Relaxed structures: amorphous As40Se32Te28

A learned potential made each cell by melting and quenching, and DFT then relaxed it at 0 K.

A cell of the glass, with its volume free (As40Se32Te28), relaxed in r2SCAN+rVV10:
100
Lattice="14.5248 0 0 0 14.5248 0 0 0 14.5248" pbc="T T T"
As 11.652 7.798 0.059
Te 8.684 9.177 0.058
Se 10.848 0.535 0.225
Te 6.004 9.748 0.462
Se 12.145 4.032 0.562
Se 5.328 13.574 0.578
As 5.655 7.183 0.995
As 10.455 2.578 1.506
Se 5.792 2.836 1.501
As 3.169 6.893 1.457
As 3.588 1.836 1.555
Te 13.644 7.097 1.642
As 2.68 9.314 1.64
Te 14.504 9.817 1.593
Te 1.83 12.891 1.621
Te 7.684 13.015 1.708
Te 0.372 3.86 2.35
Te 10.615 11.827 2.275
As 9.745 9.278 2.45
As 4.066 14.109 2.542
Te 14.113 14.25 2.556
Te 8.463 5.421 2.845
As 6.564 7.21 3.338
As 7.589 9.496 3.644
Te 2.725 3.131 3.673
Te 11.781 1.969 3.773
Te 10.801 6.224 4.049
Te 3.034 6.664 4.092
As 2.148 9.118 4.076
Te 9.165 1.201 4.369
Se 3.763 10.702 4.898
Te 11.21 12.165 4.931
Se 5.978 0.833 4.993
As 13.538 13.439 5.042
Se 0.043 11.289 5.257
Se 7.067 3.989 5.479
Se 8.756 9 5.702
As 13.888 6.78 5.905
Se 2.455 14.104 5.962
As 5.579 13.263 6.17
Se 10.692 5.175 6.341
As 2.112 11.761 6.425
Se 7.825 12.397 6.366
Te 5.959 6.12 6.493
Se 1.385 7.941 6.806
As 6.97 10.153 6.923
As 6.134 2.255 6.958
Te 9.332 0.939 7.246
Se 4 3.456 7.203
Se 14.402 4.832 7.16
Te 11.884 1.965 7.353
Te 12.514 8.417 7.459
As 10.365 7.011 7.904
As 1.757 6.079 8.283
Te 4.196 8.17 8.255
As 2.344 2.259 8.444
As 2.915 14.35 8.363
As 5.391 14.076 8.53
Se 14.272 14.178 8.494
Se 7.122 6.095 8.847
Te 4.619 11.545 8.822
As 8.171 3.96 8.944
Te 10.702 12.192 8.895
Se 7.969 9.603 9.051
As 12.294 0.657 9.628
Se 11.423 5.581 9.563
Se 14.014 10.685 9.951
Se 0.525 7.077 10.128
As 8.707 13.411 10.209
Se 9.451 1.119 10.282
Se 6.553 2.717 10.311
As 0.621 12.808 10.284
As 4.815 4.356 10.527
As 6.298 10.533 10.548
Te 13.322 2.853 10.715
Se 3.076 2.654 10.757
As 9.647 4.626 10.834
As 4.867 8.482 10.751
As 11.995 11.411 11.026
As 2.733 9.729 11.232
Se 11.095 9.183 11.452
Te 8.418 6.767 11.718
As 0.575 1.217 11.831
As 1.997 6.23 11.81
Te 3.486 13.974 11.833
Se 13.757 13.734 12.081
As 13.083 8.466 12.652
Te 9.217 12.444 12.654
Se 4.886 4.634 12.976
Se 0.226 5.146 13.041
Te 3.496 11.544 13.028
Se 2.089 8.293 13.094
As 6.066 2.631 13.623
Se 8.408 3.307 13.62
As 10.971 5.581 13.59
Se 13.701 10.56 13.781
Se 0.392 1.668 14.182
As 8.528 5.685 14.185
As 8.579 14.499 14.176
As 1.577 3.735 14.485

A cell of the glass, with its volume free (As40Se32Te28), relaxed in r2SCAN+rVV10:
100
Lattice="14.5013 0 0 0 14.5013 0 0 0 14.5013" pbc="T T T"
Te 0.592 8.161 0.141
Te 6.356 1.819 0.18
Te 9.884 11.18 0.278
As 14.275 11.674 0.848
Se 13.982 5.038 0.896
Te 5.702 4.411 1.255
Se 1.574 13.224 1.282
As 4.58 0.304 1.374
As 11.841 9.886 1.561
Te 11.1 2.641 1.845
As 9.794 4.953 1.926
Te 4.652 7.433 1.925
Te 1.258 3.543 1.984
As 14.388 0.292 2.065
Se 12.635 13.171 2.172
Te 7.442 7.941 2.465
Se 6.415 11.474 2.477
Se 8.964 14.046 2.582
As 8.85 11.655 2.681
As 11.622 6.271 3.018
Se 10.408 8.372 2.969
Te 0.109 8.494 3.044
As 5.996 13.757 3.129
Te 4.2 2.363 3.227
Te 2.134 10.371 3.511
Te 14.399 2.812 4.34
Se 7.876 4.642 4.646
Te 4.032 12.902 4.727
Te 2.727 0.818 5.088
As 8.776 14.291 5.078
As 12.23 14.435 5.146
Se 9.846 1.877 5.256
As 6.158 6.233 5.3
As 2.93 8.648 5.376
Te 11.375 5.457 5.523
Se 14.238 13.041 5.502
Te 3.157 4.118 5.637
Te 14.125 5.265 5.631
Se 5.004 9.777 5.73
Se 10.563 12.799 5.764
Te 8.636 9.326 5.902
As 7.125 3.004 6.265
Te 13.848 8.63 6.314
As 1.522 10 6.945
As 5.278 4.648 7.029
As 7.45 7.314 7.122
Se 12.626 1.052 7.271
As 0.259 14.396 7.455
As 10.482 8.546 7.594
As 12.273 10.265 7.702
As 5.687 8.865 7.934
Se 6.752 12.386 7.876
Se 3.086 12.596 8.088
Te 8.727 3.638 8.345
Se 3.972 7.212 8.313
Se 4.957 1.278 8.365
As 0.268 3.409 8.419
Se 1.287 5.508 9.073
Te 2.29 8.943 9.243
As 4.995 13.511 9.183
Se 12.529 3.807 9.292
As 8.456 0.906 9.408
As 9.27 9.609 9.455
Te 14.15 12.781 9.451
As 12.775 6.186 9.661
Se 10.095 11.87 9.677
As 6.649 4.067 9.938
Se 12.897 9.442 9.941
As 7.921 12.822 9.924
Se 1.402 2.072 10.082
As 2.04 12.097 10.239
As 6.253 1.641 10.38
Se 10.484 6.468 10.449
Te 6.756 8.178 11.054
As 10.889 8.791 11.118
Te 11.815 0.272 11.26
As 1.375 5.626 11.458
Se 10.082 3.418 11.626
Se 4.832 10.93 11.607
As 9.385 1.127 11.724
Te 2.902 14.136 11.787
As 7.174 11.208 11.871
Se 13.553 6.211 11.95
As 0.827 3.243 12.085
As 4.387 7.901 12.118
Se 4.713 5.484 12.212
Te 7.835 4.48 12.257
Se 13.475 12.298 13.143
Se 6.704 13.244 13.301
Te 3.048 2.506 13.414
As 4.397 12.63 13.413
As 12.037 14.083 13.827
Te 7.677 7.955 14.01
Se 1.785 10.265 14.046
Se 12.579 8.67 14.118
As 12.212 3.708 14.222
As 3.594 4.961 14.265
Se 10.657 5.673 14.331
As 5.247 8.896 14.291
Se 13.808 1.218 14.362

A cell of the glass, with its volume free (As40Se32Te28), relaxed in r2SCAN+rVV10:
100
Lattice="14.5501 0 0 0 14.5501 0 0 0 14.5501" pbc="T T T"
As 14.518 1.524 0.047
Se 11.271 6.232 0.261
Se 12.369 10.162 0.266
As 2.829 6.005 0.632
Te 0.579 7.357 0.609
As 4.056 1.708 0.782
As 2.405 10.737 0.832
Te 6.754 10.036 0.868
As 9.611 7.79 1.008
As 10.96 1.724 1.305
As 4.05 12.543 1.37
As 12.992 0.424 1.705
Se 6.045 0.718 1.676
Te 2.295 14.48 1.67
Se 3.991 7.716 1.925
As 11.33 9.184 2.23
Se 1.913 4.497 2.305
As 5.633 4.464 2.323
As 11.117 5.008 2.422
Te 0.212 10.425 2.415
As 6.23 6.879 2.559
Se 10.034 11.184 2.885
Se 9.236 6.428 3.059
Se 9.963 0.793 3.344
As 7.914 10.203 3.335
Se 12.987 6.153 3.374
Se 13.524 1.974 3.503
As 4.47 11.62 3.693
As 3.735 4.649 3.896
Se 13.638 12.281 3.869
As 5.851 1.416 4.013
Se 7.053 3.507 3.99
As 3.5 2.223 4.287
Te 6.891 12.442 4.254
As 11.585 1.584 4.935
Se 1.981 7.763 4.874
Te 3.092 13.412 4.972
Te 5.649 7.571 5.053
As 13.007 10.304 5.117
Se 10.678 3.873 5.207
As 1.922 10.146 5.33
As 12.62 5.281 5.649
As 8.091 7.891 5.957
Se 11.446 7.306 6.193
Se 1.42 4.651 6.503
Te 10.949 11.24 6.513
Se 3.981 2.199 6.656
As 0.924 6.997 6.882
Se 0.076 10.297 6.918
As 4.966 4.395 6.997
Se 3.592 10.013 7.147
As 7.773 2.287 7.268
Te 13.868 1.96 7.445
Se 8.241 5.953 7.417
As 14.542 13.99 7.372
Te 7.094 9.739 7.63
Te 4.03 12.559 7.627
Se 7.239 14.517 7.678
As 9.609 14.264 8.261
As 2.93 4.718 8.397
As 10.42 6.711 8.376
Se 2.644 7.121 8.611
Se 9.732 2.099 8.723
As 6.364 3.605 8.889
Te 12.186 4.723 8.949
Te 12.14 11.23 8.993
Te 2.078 14.243 8.953
Se 12.82 13.715 9.074
Te 13.353 7.194 9.421
Te 8.984 9.516 9.576
Se 4.844 1.916 9.73
Te 0.729 2.593 9.917
Te 5.828 7.094 9.949
Se 1.105 10.459 10.24
Se 4.743 11.903 10.341
As 3.553 9.892 10.354
Te 9.495 13.331 10.736
As 13.03 1.927 11.244
As 7.787 0.655 11.383
Se 9.358 6.099 11.386
As 7.826 7.981 11.429
As 4.706 2.886 11.924
As 7.516 4.597 12.09
As 4.31 6.714 12.06
Te 12.917 7.341 12.132
As 0.115 10.412 12.409
Te 2.193 3.387 12.507
As 0.906 8.058 12.649
As 9.617 1.757 12.659
Te 13.862 14.408 12.652
Te 4.22 0.494 12.919
Te 3.99 9.253 12.888
Te 10.493 9.64 13.023
Se 6.578 13.944 13.061
Te 13.179 3.516 13.378
Se 1.566 12.028 13.572
Te 6.238 6.164 13.762
Te 8.488 11.402 13.83
Se 8.293 3.325 13.971
Se 9.849 0.147 14.411

A cell of the glass, with its volume free (As40Se32Te28), relaxed in r2SCAN+rVV10:
100
Lattice="14.6478 0 0 0 14.6478 0 0 0 14.6478" pbc="T T T"
As 3.216 0.293 0.069
As 11.567 1.016 0.232
Se 13.423 10.441 0.241
Te 10.189 12.475 0.18
As 6.459 13.604 0.396
Se 10.888 3.328 0.457
As 13.242 3.893 0.47
As 1.18 10.561 0.569
Se 9.443 0.189 0.944
As 1.179 6.066 0.944
As 6.455 6.845 0.979
Te 7.343 3.699 1.26
Te 13.191 6.417 1.265
Te 2.209 8.374 1.754
As 5.063 2.54 2.033
Te 6.537 11.474 1.969
Se 13.027 0.727 2.219
As 5.886 0.26 2.517
As 10.12 5.736 2.539
Te 9.738 8.435 2.586
Se 0.881 11.805 2.67
Te 3.365 14.401 2.689
As 1.304 2.804 2.775
As 13.451 3.026 2.817
Te 10.627 11.66 2.81
Se 1.789 5.157 3.088
Se 5.205 6.727 3.075
As 8.232 4.458 3.616
As 8.235 12.56 3.597
As 2.778 10.797 3.881
Te 13.685 8.917 3.966
Te 9.902 2.499 4.167
Se 5.268 3.148 4.379
Se 11.171 5.924 4.701
As 6.874 7.473 4.674
As 11.197 8.338 4.8
Se 5.904 9.683 4.857
Se 1.491 2.57 5.232
Se 3.803 12.587 5.177
As 8.047 10.733 5.299
As 14.5 6.865 5.385
As 13.041 0.782 5.504
As 3.732 1.63 5.493
As 8.496 0.77 5.662
Te 14.031 13.025 5.65
Se 10.716 14.199 5.816
As 1.617 10.236 6.022
Te 2.256 7.718 6.116
Se 5.784 6.249 6.504
As 12.788 3.804 6.603
Se 10.941 10.79 6.955
Se 7.434 12.361 6.969
Se 9.065 7.723 7.194
As 3.61 11.226 7.195
Se 13.197 7.319 7.426
Se 4.467 2.859 7.502
Se 13.403 1.704 7.672
Te 10.456 4.208 7.806
Se 8.035 1.41 7.893
As 10.812 12.973 8.007
As 14.183 5.2 8.118
As 7.024 7.102 8.396
Te 13.485 12.992 8.441
Te 2.216 13.049 8.483
As 10.354 1.718 8.557
As 9.629 9.617 8.619
As 7.279 10.566 8.553
As 3.684 1.361 9.224
Se 7.463 4.858 9.17
Se 5.48 14.459 9.781
Te 0.781 9.668 9.956
Se 12.99 4.701 10.124
Te 1.735 3.812 10.187
As 1.825 7.013 10.171
Se 10.503 6.744 10.739
Te 12.752 9.662 10.791
Te 7.376 11.77 10.82
As 3.588 13.282 10.776
Se 4.063 7.36 10.888
Te 14.61 1.04 10.997
Te 4.65 10.905 11.057
Te 10.184 1.81 11.215
As 8.786 5.091 11.188
Te 4.117 2.949 11.273
As 8.975 8.446 11.542
Te 10.512 13.768 11.507
Te 13.315 13.308 11.67
As 14.618 4.504 11.989
Se 1.885 10.579 11.995
Se 0.736 6.792 12.309
Se 7.492 6.743 12.442
As 3.613 7.79 13.323
As 12.909 8.646 13.289
As 0.02 1.452 13.659
Te 10.348 9.234 13.709
Te 5.744 9.096 14.137
Se 4.357 12.906 14.101
Se 1.668 3.044 14.179
Se 1.093 14.002 14.261
Te 4.595 5.516 14.35

A cell of the glass, with its volume free (As40Se32Te28), relaxed in r2SCAN+rVV10:
100
Lattice="14.5748 0 0 0 14.5748 0 0 0 14.5748" pbc="T T T"
As 4.549 4.899 0.153
As 1.363 7.61 0.221
Se 12.158 11.85 0.238
As 8.084 12.591 0.199
Se 14.351 1.754 0.441
As 6.463 3.35 0.746
Te 4.394 12.985 1.063
Se 2.623 3.812 1.165
Te 10.402 13.678 1.284
Se 11.397 5.768 1.393
Se 14.082 8.535 1.452
As 8.468 10.554 1.628
Se 6.335 9.435 1.696
Se 7.75 5.15 1.754
As 1.975 5.944 2.028
As 6.763 13.799 1.969
Te 9.262 1.767 2.106
Se 2.989 9.004 2.779
As 2.945 14.499 2.77
As 3.898 6.903 3.203
As 14.397 5.701 3.343
Se 0.11 11.963 3.332
As 5.292 10.808 3.41
As 13.618 14.134 3.493
Te 12.297 2.736 3.708
Se 12.068 8.022 3.849
Se 11.149 11.192 3.844
Se 7.259 12.295 3.813
As 5.352 2.572 4.082
As 2.277 12.502 4.119
Te 0.391 3.321 4.324
Se 4.712 0.275 4.352
Te 7.959 2.176 4.537
Te 9.478 7.132 4.496
As 11.381 13.48 4.529
Se 0.516 7.14 5.118
Se 6.041 9.509 5.367
As 12.396 9.828 5.366
Te 2.765 5.993 5.544
Te 6.95 6.315 5.692
As 14.254 0.239 5.82
Te 10.952 3.11 6.105
As 3.826 9.254 6.244
As 1.868 13.761 6.217
Te 4.99 3.277 6.63
Te 10.821 5.886 6.607
As 7.523 4.047 6.913
Te 12.598 13.061 6.877
Se 10.613 9.227 7.007
As 1.356 11.519 7.155
As 7.009 0.171 7.304
Se 3.752 11.269 7.544
Te 8.308 12.451 7.543
Te 4.528 7.477 8.081
Te 14.41 4.164 8.235
As 8.156 7.021 8.509
Se 4.903 14.407 8.539
Se 0.333 8.102 8.628
As 1.633 6.043 8.717
Se 8.312 1.268 9.023
Te 12.049 10.17 8.974
As 9.904 13.994 9.017
Se 7.306 4.913 9.232
Se 6.46 8.69 9.218
Se 12.43 5.462 9.257
Se 0.84 12.294 9.378
Te 12.352 1.528 9.715
Te 2.416 2.481 9.704
As 4.963 1.736 10.016
As 10.899 3.709 10.032
Te 9.761 7.011 10.685
As 1.873 10.45 10.69
Te 6.2 11.817 10.808
As 14.064 7.629 10.889
Te 10.163 9.727 10.921
As 3.872 13.059 10.901
Te 12.539 12.778 10.983
As 1.384 5.995 11.229
As 1.194 0.733 11.314
As 5.049 6.32 11.498
Te 9.85 13.16 11.576
As 13.783 2.163 11.831
Se 3.023 7.644 11.847
Se 0.086 9.653 12.08
Se 11.349 4.327 12.34
Te 4.843 0.45 12.388
Se 4.212 4.218 12.443
Se 2.514 11.906 12.538
As 7.505 8.939 12.61
Te 7.52 3.178 12.901
Te 5.78 10.757 13.372
As 13.613 13.053 13.429
Se 6.271 7.023 13.458
As 12.693 0.815 13.605
Te 2.142 1.136 13.742
Se 14.372 5.97 13.832
As 9.916 3.122 14.013
Se 9.16 9.061 14.362
As 12.512 7.385 14.531
As 9.415 5.504 14.57

A cell of the glass, with its volume free (As40Se32Te28), relaxed in r2SCAN+rVV10:
100
Lattice="14.4803 0 0 0 14.4803 0 0 0 14.4803" pbc="T T T"
Te 9.554 2.437 0.087
As 11.435 8.221 0.342
As 6.195 2.379 0.437
Te 9.718 5.217 0.511
As 6.504 7.709 0.625
Te 12.171 10.773 0.688
Se 5.119 9.631 1.117
As 0.862 11.396 1.237
As 1.086 3.685 1.514
Se 13.333 7.306 1.488
Se 3.049 6.783 1.649
As 12.52 1.107 1.708
As 10.598 13.979 1.705
Se 6.378 0.352 1.798
Te 1.649 1.109 1.983
As 12.349 5.176 2.251
As 5.298 6.187 2.259
Te 3.205 12.204 2.413
As 9.367 1.526 2.623
Se 8.261 9.45 2.9
As 0.794 9.566 3.023
Te 8.805 5.523 3.134
Se 14.073 14.439 3.093
As 5.961 10 3.322
As 11.516 10.641 3.258
As 4.87 1.215 3.492
Se 11.458 2.395 3.489
Se 14.376 4.414 3.498
As 11.218 13.062 3.925
As 11.119 6.548 4.027
As 5.115 7.699 4.222
Se 2.534 10.595 4.372
Se 13.649 10.746 4.373
Te 8.622 13.206 4.419
Te 6.173 3.266 4.546
As 8.897 8.875 5.136
Te 0.984 6.818 5.217
Te 5.283 13.688 5.159
Te 3.297 5.461 5.461
Te 7.157 6.892 5.655
As 7.981 1.917 5.899
Te 2.27 2.433 5.884
Te 11.782 5.126 6.109
As 2.117 14.228 6.158
Se 14.175 13.921 6.47
Te 7.304 10.321 6.633
As 8.926 12.376 6.89
Se 1.25 8.711 7.05
As 6.113 0.773 7.105
Se 11.873 8.774 7.263
Se 10.739 1.039 7.438
Se 8.099 3.61 7.642
As 3.536 8.497 7.745
Se 3.959 10.899 7.762
As 10.722 6.761 7.997
As 0.165 12.01 7.983
Se 13.666 2.992 8.119
Se 7.362 13.616 8.31
As 1.553 2.636 8.435
As 10.357 3.199 8.39
Se 2.975 13.988 8.425
As 4.568 4.398 8.482
Se 12.311 11.96 8.545
As 12.898 0.743 8.559
Te 2.036 5.152 9.034
Se 5.984 6.075 9.486
As 12.168 9.725 9.464
As 0.845 13.773 9.592
Se 12.278 6.068 9.695
As 5.407 10.418 9.668
Te 0.378 9.421 10.046
Se 5.065 2.819 10.263
Te 3.522 8.647 10.458
Te 9.29 10.768 10.456
Se 8.926 7.329 10.659
As 6.931 4.285 10.798
Se 5.288 12.515 10.895
Te 9.867 2.611 11.012
Te 9.634 13.39 10.975
Te 12.484 1.654 11.277
As 10.777 6.312 11.646
As 1.641 12.698 11.668
Te 0.655 4.46 12.036
As 14.462 10.943 12.184
Se 12.207 8.137 12.544
Te 12.224 13.62 12.465
As 4.116 0.6 12.661
Te 6.778 1.066 12.726
Se 1.397 6.737 12.891
Te 8.39 9.648 12.939
As 5.333 7.077 13.024
Se 6.6 5.022 13.081
As 5.404 11.482 13.1
Se 0.531 14.266 13.092
Se 1.509 9.967 13.857
As 3.352 5.807 13.951
Te 7.793 12.062 14.106
Se 3.964 13.137 14.132
Te 13.582 3.626 14.234
Se 3.783 2.288 14.319
